Relaxed crystal structures

MgSiO3 (C2/c), relaxed in r2SCAN+rVV10:
{"group": "C2/c", "cell": {"a": 10.037, "b": 8.68, "c": 5.295, "beta": 112.4}, "sites": [["Mg", "4e", 0, 0.0965, 0.25], ["Mg", "4e", 0, 0.7367, 0.25], ["Si", "8f", 0.2082, 0.4093, 0.2044], ["O", "8f", 0.118, 0.0931, 0.6649], ["O", "8f", 0.1228, 0.2508, 0.1591], ["O", "8f", 0.1506, 0.4704, 0.8821]]}

Al2Si2O5(OH)4 (P1), relaxed in r2SCAN+rVV10:
{"group": "P1", "cell": {"a": 5.142, "b": 5.141, "c": 7.338, "alpha": 74.44, "beta": 84.5, "gamma": 60.2}, "sites": [["Al", "1a", 0, 0, 0], ["Al", "1a", 0.3291, 0.3293, 0.0018], ["H", "1a", 0.3462, 0.5685, 0.2603], ["H", "1a", 0.4642, 0.9179, 0.8512], ["H", "1a", 0.6849, 0.8898, 0.2617], ["H", "1a", 0.9601, 0.2766, 0.2491], ["Si", "1a", 0.0055, 0.8013, 0.6126], ["Si", "1a", 0.6626, 0.4582, 0.6145], ["O", "1a", 0.0407, 0.7251, 0.8386], ["O", "1a", 0.056, 0.2261, 0.1351], ["O", "1a", 0.2767, 0.1065, 0.848], ["O", "1a", 0.2909, 0.6099, 0.1299], ["O", "1a", 0.3264, 0.6326, 0.5183], ["O", "1a", 0.6609, 0.3451, 0.8401], ["O", "1a", 0.6753, 0.992, 0.13], ["O", "1a", 0.785, 0.703, 0.5422], ["O", "1a", 0.8609, 0.1721, 0.518]]}
